Relaxed surfaces of Ca4Fe14O25 (R32)

Miller indices refer to the conventional cell with roughly a = 6.0 Å, c = 47.6 Å. A slab's termination, or an adsorbate's site, needn't be the most stable one. Unless it was free, the lattice is the bulk crystal's, which may come from another functional.

A (0001) slab (8 Ca, 28 Fe and 50 O atoms, net moment 36.3 μB), relaxed in r2SCAN+U:
86
Lattice="5.9988 0 0 0.0028 10.3887 0 0 0 30.9571" pbc="T T F"
Fe 6 10.35 7.765
O 0.005 1.621 8.757
O 1.44 9.545 8.765
O 4.562 9.555 8.763
O 2.999 1.69 8.907
O 1.514 4.305 8.869
O 4.428 4.299 8.865
O 3.008 6.883 8.881
O 5.99 6.928 8.895
Fe 5.977 3.441 9.548
Fe 3.01 8.634 9.576
Fe 2.985 3.449 9.767
Fe 1.49 6.034 9.766
Fe 4.5 6.039 9.773
Fe 1.545 0.896 9.939
Fe 4.438 0.875 9.945
Fe 0.022 8.568 9.967
O 1.531 2.627 10.94
O 4.551 2.558 10.943
O 5.941 5.2 10.919
O 1.538 7.781 10.949
O 2.998 5.193 10.991
O 4.496 7.856 10.952
O 2.965 10.331 10.952
O 0.012 10.383 11.024
Ca 3.01 1.752 12.637
Ca 0.008 3.481 12.618
Ca 0.004 6.901 12.593
Ca 3.004 8.645 12.649
Fe 3.011 5.196 12.868
Fe 0.009 10.385 12.919
O 4.226 0.049 13.525
O 0.92 1.506 13.548
O 3.857 3.663 13.55
O 1.242 5.231 13.521
O 3.925 6.681 13.552
O 0.841 8.837 13.554
O 0.02 3.48 15.248
O 3.021 8.67 15.23
Fe 0.99 1.729 15.478
O 3.013 1.713 15.479
Fe 4.011 3.478 15.476
Fe 1.018 5.181 15.475
O 0.019 6.907 15.477
Fe 3.998 6.923 15.478
Fe 1.017 8.66 15.481
Fe 4.016 10.364 15.481
O 2.985 5.191 15.727
O 5.986 10.384 15.708
O 0.917 1.952 17.409
O 4.244 3.412 17.404
O 0.844 5.029 17.431
O 3.921 7.165 17.404
O 1.258 8.618 17.407
O 3.863 10.2 17.435
Fe 0.004 3.463 18.038
Fe 3.006 8.651 18.088
Ca 3.011 1.711 18.319
Ca 2.999 5.207 18.308
Ca 0.006 10.37 18.339
Ca 0.002 6.95 18.363
O 0.008 3.47 19.933
O 1.533 0.838 20.017
O 4.554 0.909 20.019
O 2.967 3.521 19.999
O 4.497 5.999 20.005
O 1.541 6.077 20.013
O 2.997 8.659 19.964
O 5.948 8.654 20.033
Fe 1.547 2.571 21.017
Fe 4.441 2.592 21.014
Fe 0.023 5.287 20.991
Fe 2.986 0.018 21.188
Fe 1.493 7.82 21.191
Fe 4.502 7.815 21.181
Fe 5.978 0.027 21.409
Fe 3.012 5.223 21.381
O 3 1.777 22.05
O 5.991 6.928 22.062
O 3.012 6.974 22.078
O 1.519 9.551 22.087
O 4.431 9.555 22.088
O 0.009 1.845 22.201
O 1.442 4.309 22.189
O 4.563 4.301 22.194
Fe 0.003 3.505 23.194

A (0001) slab (8 Ca, 28 Fe and 50 O atoms, net moment 40 μB), relaxed in r2SCAN+U:
86
Lattice="5.9988 0 0 0.0028 10.3887 0 0 0 30.9571" pbc="T T F"
Fe 0.01 10.356 7.854
O 0.005 1.587 8.728
O 1.414 9.572 8.731
O 4.593 9.583 8.727
O 1.485 4.303 8.822
O 4.487 4.291 8.81
O 2.998 1.678 8.913
O 3.007 6.949 8.85
O 6 6.967 8.884
Fe 5.983 3.505 9.616
Fe 2.989 3.476 9.7
Fe 1.495 6.027 9.716
Fe 4.504 6.02 9.704
Fe 3.014 8.605 9.657
Fe 1.557 0.946 10.001
Fe 4.421 0.908 9.995
Fe 0.025 8.542 10.009
O 2.997 5.189 10.947
O 5.946 5.182 10.928
O 2.964 10.316 10.946
O 4.574 2.545 10.971
O 1.498 2.618 10.969
O 1.556 7.804 10.956
O 4.48 7.897 10.963
O 0.014 10.381 11.021
Ca 0.01 3.478 12.636
Ca 5.997 6.879 12.583
Ca 3.007 1.776 12.657
Ca 3 8.648 12.693
Fe 3.012 5.201 12.822
Fe 0.002 10.38 12.916
O 4.221 0.06 13.525
O 3.848 3.681 13.55
O 1.257 5.236 13.521
O 3.923 6.673 13.547
O 0.919 1.491 13.558
O 0.823 8.828 13.557
O 0.015 3.485 15.238
O 3.018 8.667 15.213
Fe 0.985 1.729 15.478
O 3.014 1.714 15.479
Fe 4.007 3.485 15.472
Fe 1.014 5.186 15.472
O 0.012 6.907 15.477
Fe 3.993 6.924 15.478
Fe 1.014 8.656 15.485
Fe 4.013 10.36 15.484
O 2.982 5.196 15.743
O 5.981 10.379 15.718
O 0.916 1.968 17.399
O 4.238 3.403 17.403
O 0.826 5.039 17.429
O 3.919 7.174 17.41
O 1.272 8.612 17.408
O 3.853 10.184 17.433
Fe 5.995 3.468 18.041
Fe 3.005 8.646 18.134
Ca 3.007 1.689 18.3
Ca 2.995 5.205 18.265
Ca 0.008 10.374 18.32
Ca 5.995 6.972 18.374
O 0.01 3.472 19.936
O 1.5 0.848 19.986
O 4.579 0.922 19.989
O 2.966 3.536 20.006
O 4.481 5.958 19.995
O 1.559 6.052 20.008
O 2.995 8.661 20.008
O 5.952 8.672 20.024
Fe 0.027 5.313 20.949
Fe 1.559 2.52 20.954
Fe 4.423 2.558 20.963
Fe 1.497 7.827 21.242
Fe 4.505 7.833 21.249
Fe 3.015 5.25 21.303
Fe 5.985 10.349 21.339
Fe 2.991 10.378 21.255
O 2.998 1.787 22.043
O 0.001 6.888 22.073
O 3.01 6.906 22.11
O 1.487 9.552 22.133
O 4.489 9.562 22.142
O 0.008 1.878 22.23
O 1.415 4.281 22.225
O 4.594 4.271 22.232
Fe 0.011 3.498 23.103

A (0001) slab (4 Ca, 14 Fe and 25 O atoms, net moment 18 μB), relaxed in r2SCAN+U with the first 15 atoms held:
43
Lattice="5.9988 0 0 -3.0008 5.1943 0 0 0 29.696" pbc="T T F"
Ca 2.998 1.732 12.634
Ca -0.003 3.464 12.579
Fe -0.001 0.004 12.921
O 4.232 0.042 13.549
O 0.916 1.513 13.549
O 3.855 3.632 13.52
O -0.023 3.468 15.26
Fe 0.986 1.735 15.478
O 3.009 1.751 15.479
Fe -1.989 3.485 15.479
Fe 1.007 5.186 15.479
O -2.987 5.179 15.697
O 0.917 1.956 17.408
O -1.785 3.424 17.437
O 0.849 5.014 17.408
Fe 2.998 5.192 7.712
O 0.002 1.652 8.696
O -1.57 4.365 8.699
O 1.565 4.367 8.699
O 2.997 1.731 8.872
Fe -0.002 3.461 9.484
Fe 1.537 0.909 9.899
Fe 4.441 0.875 9.897
Fe 3.018 3.406 9.9
O -1.451 2.581 10.894
O 1.489 2.642 10.901
O -0.036 5.161 10.9
O 0 0 10.993
Fe 0.002 3.465 18.067
Ca 3.001 1.736 18.415
Ca 2.992 5.19 18.38
O -0.01 3.442 19.928
O 1.549 0.826 20.031
O 4.493 0.891 20.04
O 2.924 3.459 20.035
Fe 3.006 0.038 21.158
Fe -1.491 2.609 21.194
Fe 1.518 2.617 21.168
Fe 0.009 0.02 21.416
O -1.424 4.338 22.049
O 1.424 4.339 22.049
O 0.052 1.808 22.058
O 3.009 1.764 22.077

A (0001) slab (4 Ca, 14 Fe and 25 O atoms, net moment 18 μB), relaxed in r2SCAN+U with the first 15 atoms held:
43
Lattice="5.9988 0 0 -3.0008 5.1943 0 0 0 29.696" pbc="T T F"
Ca 2.998 1.732 12.634
Ca -0.003 3.464 12.579
Fe -0.001 0.004 12.921
O 4.232 0.042 13.549
O 0.916 1.513 13.549
O 3.855 3.632 13.52
O -0.023 3.468 15.26
Fe 0.986 1.735 15.478
O 3.009 1.751 15.479
Fe -1.989 3.485 15.479
Fe 1.007 5.186 15.479
O -2.987 5.179 15.697
O 0.917 1.956 17.408
O -1.785 3.424 17.437
O 0.849 5.014 17.408
Fe 2.998 5.192 7.712
O 0.002 1.651 8.697
O -1.57 4.365 8.7
O 1.565 4.367 8.7
O 2.998 1.73 8.872
Fe -0.002 3.461 9.485
Fe 1.537 0.909 9.899
Fe 4.441 0.875 9.898
Fe 3.018 3.406 9.9
O -1.452 2.581 10.896
O 1.49 2.642 10.902
O -0.037 5.162 10.902
O 5.998 0.001 10.993
Fe 0.002 3.466 18.068
Ca 2.998 1.748 18.413
Ca 2.994 5.18 18.378
O -0.01 3.391 19.918
O 1.589 0.788 20.023
O 2.935 3.494 20.045
O 4.433 0.858 20.052
Fe 2.984 0.07 21.138
Fe -1.514 2.628 21.196
Fe 1.482 2.64 21.192
Fe 5.977 0.017 21.413
O -1.395 4.389 22.037
O 0 1.783 22.051
O 2.977 1.805 22.086
O 1.346 4.404 22.053

A (11-20) slab (16 Ca, 56 Fe and 100 O atoms, net moment 80 μB), relaxed in r2SCAN+U with the first 65 atoms held:
172
Lattice="10.3911 0 0 3.4614 15.9371 0 0 0 27.2279" pbc="T T F"
Fe 0 0 12.114
O 1.608 1.263 12.113
O 6.927 1.398 12.114
Fe 3.463 1.887 12.116
Fe 8.609 2.401 12.129
O 5.151 3.412 12.08
O 10.389 3.532 12.112
Ca 3.461 5.069 12.113
Ca 6.927 5.124 12.112
Fe 10.388 5.411 12.11
O 3.442 7.75 12.119
O 6.926 7.969 12.091
O 10.411 8.187 12.119
Fe 3.464 10.526 12.11
Ca 6.926 10.813 12.112
Ca 10.391 10.868 12.113
O 3.464 12.405 12.112
O 8.701 12.525 12.08
Fe 5.244 13.536 12.129
Fe 10.39 14.05 12.116
O 6.926 14.539 12.114
O 12.245 14.674 12.113
O 1.524 6.01 13.037
O 8.84 6.039 12.959
O 5.012 9.898 12.959
O 12.329 9.927 13.037
Fe 1.731 7.969 13.088
Fe 5.182 7.968 13.116
Fe 8.671 7.969 13.116
O 5.232 6.039 13.343
O 8.62 9.898 13.343
O 9.588 1.263 13.507
O 4.265 14.674 13.507
Fe 0.904 2.403 13.649
Fe 6.073 2.403 13.562
O 2.653 3.403 13.587
O 11.2 12.534 13.587
Fe 7.779 13.534 13.562
Fe 12.948 13.534 13.649
O 4.392 1.261 13.72
O 7.787 3.412 13.668
O 6.065 12.526 13.668
O 9.461 14.676 13.72
Fe 5.196 0 15.113
O 6.803 1.263 15.112
O 1.731 1.398 15.113
Fe 8.658 1.887 15.114
Fe 3.413 2.401 15.128
O 10.347 3.412 15.079
O 5.193 3.532 15.111
Ca 1.731 5.124 15.111
Ca 8.657 5.069 15.111
Fe 5.193 5.411 15.109
O 8.637 7.75 15.117
O 1.731 7.969 15.089
O 5.215 8.187 15.117
Fe 8.66 10.526 15.109
Ca 12.121 10.813 15.111
Ca 5.196 10.868 15.111
O 8.659 12.405 15.111
O 3.506 12.525 15.079
Fe 10.439 13.536 15.128
Fe 5.194 14.05 15.114
O 12.121 14.539 15.113
O 7.049 14.674 15.112
O 9.558 1.371 7.707
O 2.361 3.382 7.67
O 11.492 12.555 7.67
O 4.294 14.566 7.707
Fe 0.755 2.27 7.874
Fe 13.098 13.668 7.874
Ca 1.68 5.278 9.049
Ca 12.172 10.66 9.049
Fe 8.59 0.687 9.111
O 1.762 1.229 9.143
Fe 3.439 2.781 9.099
O 10.501 3.553 9.12
O 5.101 3.791 9.076
O 8.752 12.146 9.076
O 3.351 12.384 9.12
Fe 10.414 13.156 9.099
O 12.091 14.708 9.143
Fe 5.263 15.25 9.111
O 6.707 1.069 9.165
Ca 8.675 4.82 9.242
Fe 5.2 5.671 9.249
O 5.186 7.781 9.192
O 8.667 8.156 9.192
Fe 8.653 10.266 9.249
Ca 5.178 11.117 9.242
O 7.146 14.868 9.165
O 1.731 7.969 9.26
Fe 5.196 0 9.582
O 3.554 5.972 10.013
O 6.891 5.981 9.972
O 6.962 9.956 9.972
O 10.299 9.965 10.013
Fe 3.461 7.964 10.148
Fe 6.926 7.969 10.083
Fe 10.391 7.973 10.148
O 10.294 6.016 10.304
O 3.558 9.921 10.304
O 4.333 1.453 10.418
O 9.52 14.484 10.418
Fe 0.811 2.468 10.639
Fe 6.155 2.493 10.588
O 2.515 3.471 10.633
O 11.337 12.466 10.633
Fe 7.698 13.444 10.588
Fe 13.042 13.469 10.639
O 9.588 1.22 10.701
O 7.785 3.493 10.695
O 6.067 12.444 10.695
O 4.264 14.717 10.701
O 3.647 6.044 15.893
O 10.206 9.893 15.893
O 6.714 5.983 16.049
Fe 10.381 7.93 16.028
Fe 3.472 8.007 16.028
Fe 6.926 7.969 16.034
O 7.138 9.955 16.049
O 10.415 6.012 16.38
O 3.437 9.925 16.38
O 4.387 1.22 16.475
O 7.82 3.353 16.513
O 6.032 12.584 16.513
O 9.466 14.717 16.475
Fe 6.029 2.505 16.589
O 2.538 3.537 16.575
O 11.314 12.4 16.575
Fe 7.824 13.432 16.589
O 9.54 1.363 16.713
Fe 0.938 2.521 16.695
Fe 12.914 13.416 16.695
O 4.313 14.574 16.713
Fe 0 0 17.649
O 3.395 7.709 17.916
O 6.926 7.969 17.949
O 10.457 8.229 17.916
O 1.51 1.056 18.049
O 6.916 1.22 18.026
O 5.305 3.595 17.996
O 8.548 12.343 17.996
O 6.936 14.717 18.026
O 12.342 14.881 18.049
Fe 3.382 0.693 18.084
Fe 8.577 2.628 18.126
O 10.253 3.569 18.078
O 3.599 12.368 18.078
Fe 5.276 13.309 18.126
Fe 10.47 15.245 18.084
Ca 3.492 5.122 18.158
Fe 10.392 5.44 18.237
Fe 3.461 10.497 18.237
Ca 10.36 10.815 18.158
Ca 6.906 5.267 18.435
Ca 6.946 10.671 18.435
Fe 5.145 7.911 18.837
Fe 1.731 7.969 18.792
Fe 8.707 8.026 18.837
O 1.566 6.096 19.048
O 8.896 6.194 19.049
O 4.956 9.743 19.049
O 12.286 9.841 19.048
Fe 5.884 2.302 19.313
Fe 7.969 13.636 19.313
O 5.139 6.216 19.388
O 8.713 9.721 19.388
O 4.337 1.368 19.472
O 9.515 14.569 19.472
O 7.535 3.245 19.553
O 6.317 12.693 19.553

A (10-17) slab (12 Ca, 42 Fe and 75 O atoms, net moment 58 μB), relaxed in r2SCAN+U with the first 57 atoms held:
129
Lattice="5.9988 0 0 3.0007 20.0215 0 0 0 28.1763" pbc="T T F"
O 2.997 0.066 11.864
Fe 1.535 1.366 11.914
Fe 4.447 1.381 11.937
O 5.997 2.811 11.949
O 5.998 0.032 12.046
Fe 3.986 8.437 12.018
O 6.01 8.427 12.006
O 2.964 14.139 11.975
O 5.997 16.846 11.999
O 2.966 2.743 12.059
O 6.001 14.066 12.092
Fe 4.447 15.497 12.107
Fe 7.534 15.514 12.128
O 3 16.813 12.18
Ca 2.998 5.083 12.397
O 6.851 11.132 12.375
Fe 6.002 12.57 13.228
O 3.015 9.67 13.279
O 3.917 7.035 13.363
Fe 7.008 9.493 13.406
O 4.217 12.117 13.623
Ca 5.999 6.174 13.743
Fe 5.999 17.473 13.855
O 1.392 1.492 13.964
O 4.606 1.494 13.966
Fe 5.998 0.001 14.089
Fe 6.014 2.992 14.053
O 1.56 4.285 14.1
O 4.477 4.257 14.05
O 4.554 15.73 14.081
O 7.476 15.765 14.127
Fe 3.015 17.031 14.125
O 4.392 18.532 14.213
O 7.607 18.53 14.213
Fe 2.998 2.552 14.326
Ca 3 13.847 14.433
O 1.234 7.926 14.534
Fe 4.012 10.522 14.76
O 6.919 12.983 14.81
Fe 3 7.449 14.945
O 5.979 10.358 14.906
O 3.858 8.874 15.829
Ca 6.002 14.939 15.779
O 5.998 3.21 15.999
Fe 4.536 4.51 16.049
Fe 1.449 4.525 16.072
O 2.999 5.955 16.084
O 3.012 11.571 16.14
O 5.965 17.283 16.109
O 2.999 19.991 16.134
O 3 3.176 16.181
O 5.967 5.887 16.194
Fe 6.987 11.581 16.153
O 3.003 17.211 16.227
Fe 7.448 18.641 16.242
Fe 4.536 18.658 16.263
O 6 19.957 16.314
Ca 5.906 8.604 7.845
O 2.94 10.948 7.905
O 5.882 10.901 7.983
O 5.973 13.526 7.989
O 2.969 13.584 8
O 3.732 7.897 8.146
Fe 4.455 12.274 8.097
Fe 7.458 12.26 8.071
Fe 3.01 9.418 8.993
O 1.202 3.982 9.309
O 5.878 6.867 9.327
Fe 4.084 6.489 9.421
Ca 2.989 2.897 9.527
O 7.287 9.025 9.559
Fe 2.99 14.275 9.754
O 4.658 18.368 9.787
O 7.367 18.386 9.79
O 1.501 0.915 9.905
O 4.483 0.978 9.909
Fe 5.997 13.916 9.943
O 7.502 12.574 10.002
O 4.623 15.422 10.041
O 7.362 15.423 10.036
Fe 6.011 19.762 10.001
O 4.23 4.729 10.111
O 4.482 12.614 10.052
Fe 6.008 16.971 10.065
Fe 3.017 19.381 10.225
Ca 5.993 10.686 10.366
Fe 6.066 4.283 10.628
O 3.923 9.797 10.615
Fe 7.033 7.363 10.709
O 2.997 7.188 10.871
O 6.812 5.713 11.719
Ca 2.998 11.737 11.663
Ca 5.988 8.255 16.504
O 3.861 14.25 16.516
O 6.041 12.769 17.414
Fe 3.041 15.736 17.369
O 6.911 10.149 17.493
Fe 4.058 12.612 17.531
O 7.287 15.2 17.717
Ca 2.984 9.302 17.826
Fe 0.17 0.826 17.863
Fe 3.119 3.017 18.106
O 1.637 4.589 18.121
O 4.394 4.573 18.137
O 1.483 7.376 18.139
Fe 3.042 0.177 18.203
Fe 3.002 6.076 18.236
O 4.509 7.409 18.183
O 4.382 19.228 18.24
O 7.282 18.799 18.275
O 4.452 1.55 18.363
O 1.773 1.711 18.424
Fe 6.018 5.728 18.427
O 4.263 11.001 18.639
Ca 6.153 16.862 18.775
O 4.012 16.174 18.867
Fe 7.048 13.6 18.954
Fe 6.019 10.528 19.122
O 3.031 13.307 19.155
Fe 4.346 14.568 19.754
O 6.909 11.889 20.007
Fe 1.463 7.692 20.097
Fe 4.469 7.696 20.115
O 6.131 14.738 20.121
O 2.978 6.431 20.188
O 5.981 6.381 20.196
O 2.91 9.04 20.222
O 5.942 9.01 20.241
Ca 2.957 11.293 20.455

A (10-11) slab (8 Ca, 28 Fe and 50 O atoms, net moment 40 μB), relaxed in r2SCAN+U with the first 33 atoms held:
86
Lattice="5.9988 0 0 2.9979 16.0308 0 0 0 25.4109" pbc="T T F"
Ca 5.996 4.666 10.902
Fe 4.445 13.176 10.863
Fe 7.531 13.181 10.889
Fe 5.996 1.502 11.25
Fe 3.013 2.02 11.243
O 5.994 14.388 11.466
O 2.997 14.267 11.603
O 1.477 3.106 11.893
O 6.916 9.629 11.881
O 4.558 3.104 11.95
Ca 2.998 10.563 12.004
O 3.009 7.733 12.293
Fe 6.984 7.735 12.308
Ca 2.998 4.907 12.619
O 6.915 5.84 12.737
O 4.552 12.358 12.674
O 7.473 12.364 12.731
O 2.997 1.203 13.022
O 5.998 1.08 13.16
Fe 3.012 13.45 13.382
Fe 5.996 13.968 13.379
Fe 1.535 2.292 13.736
Ca 5.999 10.804 13.72
Fe 4.447 2.293 13.763
Fe 4.007 7.923 14.042
O 6.013 8.141 14.025
O 3.85 9.86 14.004
O 4.232 5.999 14.2
O 4.389 14.69 14.231
O 7.604 14.689 14.231
Fe 5.998 5.379 14.306
O 5.997 3.511 14.511
O 2.966 3.397 14.571
O 6.008 1.445 7.46
O 7.632 11.993 7.605
O 4.387 11.911 7.671
O 3.001 0.7 8.129
Fe 6.007 12.62 8.285
Fe 3 13.114 8.329
Ca 2.965 10.244 8.389
Fe 4.557 1.839 8.548
Fe 1.451 1.85 8.552
O 6.899 9.188 8.83
O 3.031 3.243 8.865
O 3.042 7.303 8.939
O 1.076 5.517 8.957
Fe 2.868 5.077 9.088
Fe 7.149 7.379 9.102
O 4.623 14.093 9.071
O 7.366 14.104 9.09
Fe 5.996 15.489 9.619
O 5.993 2.74 9.654
O 6.002 11.882 10.148
O 2.956 12.018 10.103
O 4.183 9.459 10.331
Fe 5.995 10.01 10.255
O 1.63 0.845 10.384
O 4.373 0.842 10.388
O 3.821 5.524 10.648
Fe 4.024 7.519 10.579
O 5.966 7.312 10.706
Fe 5.997 -0.002 14.92
O 5.96 12.731 14.998
O 3.016 12.449 15.543
O 1.393 1.374 15.619
O 4.606 1.393 15.65
O 7.202 10.132 15.588
Fe 3.019 10.551 15.561
O 2.949 7.891 15.698
Fe 6.993 8.12 15.701
O 6.784 6.102 15.878
Fe 4.525 13.701 16.046
Fe 7.471 13.676 16.028
Ca 2.973 5.418 16.175
Fe 2.998 2.485 16.31
Fe 6.026 2.713 16.303
O 2.992 14.832 16.528
O 4.502 3.675 17.021
O 1.555 3.562 17.138
O 3.857 10.133 17.199
Ca 5.947 10.988 17.214
Fe 4.154 8.233 17.286
O 6.008 8.431 17.267
O 6.014 13.397 17.31
Ca 5.843 5.372 17.802
O 3.96 6.539 17.93
